Relaxed structures: P-3m1 TiSe2(0001) on C2/c SrSiO3(11-1)

14 cells of TiSe2(0001) on 2 of SrSiO3(11-1), with [1-210] along [1-10]; the film is strained by +4.9% and −2.8% in the plane and −0.3% along its normal. The learned potential PET-MAD placed the film on the substrate, for up to three pairs of terminations. DFT then relaxed up to 6 Å on each side of the interface, with the rest of the substrate held and the rest of the film rigid, and the same atoms of each slab alone.

The interface (144 O, 56 Se, 48 Si, 48 Sr and 28 Ti atoms), relaxed in r2SCAN+rVV10:
324
Lattice="7.1017 0 0 -0.1635 21.8844 0 0 0 48" pbc="T T F"
O 2.866 5.192 6.739
O 2.784 16.134 6.739
O 3.139 7.919 7.64
O 3.057 18.861 7.64
Si 3.394 6.341 7.667
Si 3.312 17.284 7.667
O 5.063 6.262 7.906
O 4.981 17.205 7.906
Sr 1.751 3.675 8.214
Sr 1.669 14.617 8.214
Sr 5.389 8.805 8.267
Sr 5.307 19.747 8.267
O 0.516 9.973 8.505
O 0.434 20.915 8.505
O 6.81 4.489 8.875
O 6.728 15.431 8.875
Si 6.014 5.825 9.171
O 2.726 5.9 9.19
O 2.645 16.842 9.19
Si 5.932 16.767 9.171
O 0.778 1.711 9.403
O 0.696 12.653 9.403
Si 0.359 0.181 9.558
Si 0.277 11.123 9.558
O 6.703 7.186 9.672
O 6.621 18.128 9.672
O 5.786 0.215 9.792
O 5.704 11.157 9.792
Sr 1.844 8.245 9.857
Sr 1.762 19.187 9.857
Sr 5.508 2.799 10.189
Sr 5.426 13.741 10.189
O 5.002 5.372 10.427
O 4.089 9.213 10.448
O 4.921 16.314 10.427
O 4.007 20.155 10.448
O 3.049 3.68 10.507
O 2.967 14.622 10.507
Si 3.348 5.262 10.574
Si 3.266 16.204 10.574
Si 4.751 10.546 11.025
O 0.933 10.626 11.02
Si 4.67 21.488 11.025
O 0.851 21.568 11.02
O 4.061 0.874 11.587
O 3.979 11.816 11.587
O 2.963 6.241 11.757
O 2.881 17.183 11.757
Sr 1.945 1.974 11.94
Sr 1.863 12.917 11.94
Sr 5.394 7.397 12.067
Sr 5.313 18.34 12.067
O 5.778 10.067 12.245
O 5.696 21.01 12.245
O 6.55 2.956 12.292
O 6.468 13.898 12.292
O 0.718 8.472 12.529
Si 0.339 10.011 12.458
O 0.636 19.414 12.529
Si 0.257 20.953 12.458
O 6.49 5.61 13.317
O 6.408 16.552 13.317
Si 6.874 4.065 13.389
Si 6.792 15.007 13.389
O 0.755 0.148 13.593
O 1.429 4.017 13.609
O 0.673 11.091 13.593
O 1.347 14.959 13.609
Sr 1.819 6.657 13.815
Sr 1.737 17.6 13.815
Sr 5.349 1.146 13.913
Sr 5.268 12.088 13.913
O 4.256 7.715 14.204
O 4.175 18.657 14.204
O 3.203 2.249 14.325
O 3.121 13.191 14.325
O 6.235 3.499 14.824
O 6.153 14.441 14.824
Si 2.445 3.549 14.85
Si 2.364 14.491 14.85
Si 3.869 8.786 15.316
O 4.216 10.338 15.257
Si 3.788 19.728 15.316
O 4.135 21.28 15.257
O 3.139 4.88 15.391
O 3.058 15.822 15.391
O 2.214 8.689 15.509
O 2.133 19.631 15.509
Sr 1.861 0.386 15.787
Sr 5.371 5.857 15.787
Sr 1.779 11.328 15.787
Sr 5.289 16.799 15.787
O 1.425 3.025 16.064
O 1.343 13.967 16.064
O 0.5 6.833 16.182
O 0.418 17.776 16.182
O 6.525 1.375 16.316
Si 6.872 2.928 16.258
O 6.443 12.318 16.316
Si 6.79 13.87 16.258
Si 1.194 8.165 16.723
O 4.506 8.214 16.749
Si 1.112 19.107 16.723
O 4.424 19.157 16.749
O 0.436 9.464 17.248
O 0.354 20.407 17.248
O 6.485 3.998 17.37
O 6.403 14.941 17.37
Sr 5.392 10.568 17.66
Sr 5.31 21.51 17.66
Sr 1.82 5.056 17.759
Sr 1.739 15.998 17.759
O 2.966 0.623 17.98
O 2.211 7.697 17.965
O 2.884 11.565 17.98
O 2.129 18.639 17.965
Si 3.867 7.649 18.185
Si 3.785 18.591 18.185
O 4.251 6.104 18.256
O 4.169 17.046 18.256
O 2.921 3.267 19.015
O 2.84 14.209 19.015
Si 3.306 1.722 19.086
Si 3.224 12.664 19.086
O 4.962 1.674 19.306
O 4.207 8.748 19.291
O 4.88 12.616 19.306
O 4.125 19.69 19.291
Sr 5.352 4.315 19.512
Sr 5.271 15.257 19.512
Sr 1.699 9.745 19.611
Sr 1.617 20.688 19.611
O 0.688 5.372 19.901
O 0.606 16.315 19.901
O 6.655 10.849 20.023
O 6.573 21.791 20.023
O 2.667 1.157 20.522
Si 5.979 1.206 20.548
O 2.585 12.099 20.522
Si 5.897 12.148 20.548
Si 0.301 6.443 21.014
O 0.648 7.995 20.955
Si 0.219 17.385 21.014
O 0.566 18.938 20.955
O 6.672 2.538 21.089
O 6.591 13.48 21.089
O 5.747 6.346 21.207
O 5.666 17.288 21.207
Sr 1.802 3.514 21.484
Sr 5.312 8.985 21.484
Sr 1.72 14.456 21.484
Sr 5.23 19.927 21.484
O 4.958 0.682 21.762
O 4.876 11.624 21.762
O 4.033 4.491 21.88
O 3.952 15.433 21.88
Si 3.303 0.585 21.955
O 2.874 9.975 22.014
Si 3.221 11.527 21.955
O 2.793 20.917 22.014
Si 4.727 5.822 22.421
O 0.938 5.872 22.447
O 0.856 16.814 22.447
Si 4.646 16.764 22.421
O 3.969 7.122 22.946
O 3.888 18.064 22.946
O 2.916 1.656 23.067
O 2.835 12.598 23.067
Sr 1.823 8.225 23.358
Sr 1.742 19.167 23.358
Sr 5.353 2.713 23.456
Sr 5.272 13.656 23.456
O 5.744 5.354 23.662
O 6.417 9.223 23.678
O 5.662 16.296 23.662
O 6.336 20.165 23.678
Si 0.298 5.306 23.883
Si 0.217 16.248 23.883
O 0.682 3.761 23.954
O 0.601 14.704 23.954
O 6.437 0.899 24.745
O 6.379 11.858 24.744
Si 6.759 10.31 24.796
Si 6.67 21.248 24.807
O 0.624 6.423 24.978
O 1.316 10.27 25.014
O 0.552 17.347 24.991
O 1.227 21.186 25.017
Sr 1.78 1.978 25.204
Sr 1.718 12.923 25.226
Sr 5.221 7.393 25.325
Sr 5.152 18.367 25.313
O 4.123 3.239 25.39
O 4.234 14.083 25.619
O 3.115 8.519 25.67
O 3.019 19.437 25.696
O 6.152 9.708 26.23
Si 2.347 9.789 26.234
O 6.074 20.618 26.239
Si 2.255 20.727 26.244
Si 3.774 4.158 26.626
Si 3.807 15.109 26.749
O 3.08 0.179 26.798
O 2.123 4.033 26.809
O 4.076 5.737 26.764
O 3.01 11.13 26.799
O 4.081 16.689 26.797
O 2.157 14.951 26.896
Sr 1.627 6.585 27.109
Sr 1.604 17.567 27.093
Sr 5.304 12.059 27.281
Sr 5.331 1.099 27.352
O 0.452 2.158 27.547
O 1.381 9.194 27.466
O 1.297 20.124 27.477
Si 6.807 9.205 27.691
O 0.453 13.13 27.668
Si 6.73 20.142 27.707
O 6.398 7.67 27.819
O 6.341 18.594 27.838
O 4.433 3.445 27.948
Si 1.109 3.533 28.048
Si 1.136 14.498 28.144
O 4.457 14.566 28.187
O 0.298 4.858 28.368
O 0.33 15.826 28.467
O 6.547 10.368 28.725
O 6.442 21.281 28.754
Sr 1.736 0.533 29.114
Sr 5.406 5.773 29.081
Sr 1.689 11.393 29.078
Sr 5.446 16.799 29.147
O 2.1 3.094 29.282
Si 3.761 2.989 29.432
O 2.156 14.095 29.389
O 4.031 1.416 29.478
O 4.033 12.295 29.455
Si 3.774 13.839 29.512
O 4.289 4.128 30.379
O 4.452 14.82 30.652
Se 6.712 17.687 32.144
Se 2.61 11.278 32.227
Se 6.198 11.272 32.216
Se 3.179 17.628 32.176
Se 1.644 20.828 32.182
Se 5.164 20.832 32.218
Se 0.259 2.058 32.306
Se 4.225 8.149 32.274
Se 0.687 8.165 32.27
Se 1.18 14.556 32.292
Se 3.816 2.047 32.418
Se 2.257 5.106 32.386
Se 5.864 5.124 32.416
Se 4.745 14.445 32.484
Ti 4.413 12.108 33.735
Ti 1.461 18.809 33.68
Ti 4.978 18.773 33.723
Ti 2.454 9.18 33.805
Ti 6.078 9.195 33.779
Ti 0.898 12.432 33.766
Ti 2.887 15.649 33.813
Ti 6.628 15.771 33.774
Ti -0.12 21.863 33.755
Ti 3.471 21.864 33.819
Ti 2.105 3.052 33.908
Ti 5.636 3.054 33.899
Ti 0.548 6.108 33.946
Ti 4.085 6.133 33.885
Se 6.166 13.526 35.054
Se 2.74 13.428 35.197
Se 4.811 16.688 35.231
Se 3.24 19.723 35.244
Se 6.828 19.737 35.212
Se 1.87 0.934 35.334
Se 5.46 0.932 35.344
Se 0.749 10.335 35.265
Se 4.3 10.265 35.306
Se 1.243 16.695 35.311
Se 0.351 4.079 35.429
Se 3.911 4.089 35.412
Se 2.363 7.233 35.388
Se 5.891 7.239 35.374
Se 0.109 2.039 38.34
Se 3.659 2.039 38.34
Se 2.114 5.165 38.34
Se 5.665 5.165 38.34
Se 0.569 8.291 38.34
Se 4.12 8.291 38.34
Se 2.575 11.418 38.34
Se 6.126 11.418 38.34
Se 1.03 14.544 38.34
Se 4.581 14.544 38.34
Se 3.035 17.67 38.34
Se 6.586 17.67 38.34
Se 1.49 20.797 38.34
Se 5.041 20.797 38.34
Ti 1.934 3.1 39.849
Ti 5.485 3.1 39.849
Ti 0.389 6.226 39.849
Ti 3.94 6.226 39.849
Ti 2.395 9.352 39.849
Ti 5.946 9.352 39.849
Ti 0.85 12.479 39.849
Ti 4.4 12.479 39.849
Ti 2.855 15.605 39.849
Ti 6.406 15.605 39.849
Ti 1.31 18.731 39.849
Ti 4.861 18.731 39.849
Ti 3.316 21.858 39.849
Ti 6.867 21.858 39.849
Se 1.746 1.019 41.351
Se 5.297 1.019 41.351
Se 0.201 4.146 41.351
Se 3.752 4.146 41.351
Se 2.207 7.272 41.351
Se 5.758 7.272 41.351
Se 0.662 10.398 41.351
Se 4.213 10.398 41.351
Se 2.667 13.524 41.351
Se 6.218 13.524 41.351
Se 1.122 16.651 41.351
Se 4.673 16.651 41.351
Se 3.128 19.777 41.351
Se 6.679 19.777 41.351

The strained slab of P-3m1 TiSe2(0001) alone (56 Se and 28 Ti atoms), relaxed in r2SCAN+rVV10:
84
Lattice="7.1017 0 0 -0.1635 21.8844 0 0 0 22.4" pbc="T T F"
Se 0.265 1.996 6.679
Se 3.816 1.996 6.679
Se 2.271 5.122 6.679
Se 5.822 5.122 6.679
Se 0.726 8.249 6.679
Se 4.276 8.249 6.679
Se 2.731 11.375 6.679
Se 6.282 11.375 6.679
Se 1.186 14.501 6.679
Se 4.737 14.501 6.679
Se 3.192 17.628 6.679
Se 6.743 17.628 6.679
Se 1.647 20.754 6.679
Se 5.197 20.754 6.679
Ti 2.086 3.047 8.188
Ti 5.637 3.047 8.188
Ti 0.541 6.174 8.188
Ti 4.091 6.174 8.188
Ti 2.546 9.3 8.188
Ti 6.097 9.3 8.188
Ti 1.001 12.426 8.188
Ti 4.552 12.426 8.188
Ti 3.007 15.553 8.188
Ti 6.558 15.553 8.188
Ti 1.462 18.679 8.188
Ti 5.013 18.679 8.188
Ti -0.083 21.805 8.188
Ti 3.467 21.805 8.188
Se 1.909 0.966 9.69
Se 5.46 0.966 9.69
Se 0.364 4.092 9.69
Se 3.915 4.092 9.69
Se 2.369 7.219 9.69
Se 5.92 7.219 9.69
Se 0.824 10.345 9.69
Se 4.375 10.345 9.69
Se 2.83 13.471 9.69
Se 6.381 13.471 9.69
Se 1.285 16.598 9.69
Se 4.836 16.598 9.69
Se 3.291 19.724 9.69
Se 6.841 19.724 9.69
Se 0.175 2.027 12.672
Se 3.725 2.027 12.672
Se 2.18 5.153 12.672
Se 5.731 5.153 12.672
Se 0.635 8.279 12.672
Se 4.186 8.279 12.672
Se 2.641 11.406 12.672
Se 6.192 11.406 12.672
Se 1.096 14.532 12.672
Se 4.647 14.532 12.672
Se 3.101 17.658 12.672
Se 6.652 17.658 12.672
Se 1.556 20.785 12.672
Se 5.107 20.785 12.672
Ti 2 3.088 14.181
Ti 5.551 3.088 14.181
Ti 0.455 6.214 14.181
Ti 4.006 6.214 14.181
Ti 2.461 9.34 14.181
Ti 6.012 9.34 14.181
Ti 0.916 12.467 14.181
Ti 4.466 12.467 14.181
Ti 2.921 15.593 14.181
Ti 6.472 15.593 14.181
Ti 1.376 18.719 14.181
Ti 4.927 18.719 14.181
Ti 3.382 21.846 14.181
Ti 6.933 21.846 14.181
Se 1.812 1.007 15.683
Se 5.363 1.007 15.683
Se 0.267 4.133 15.683
Se 3.818 4.133 15.683
Se 2.273 7.26 15.683
Se 5.824 7.26 15.683
Se 0.728 10.386 15.683
Se 4.279 10.386 15.683
Se 2.733 13.512 15.683
Se 6.284 13.512 15.683
Se 1.188 16.639 15.683
Se 4.739 16.639 15.683
Se 3.194 19.765 15.683
Se 6.745 19.765 15.683
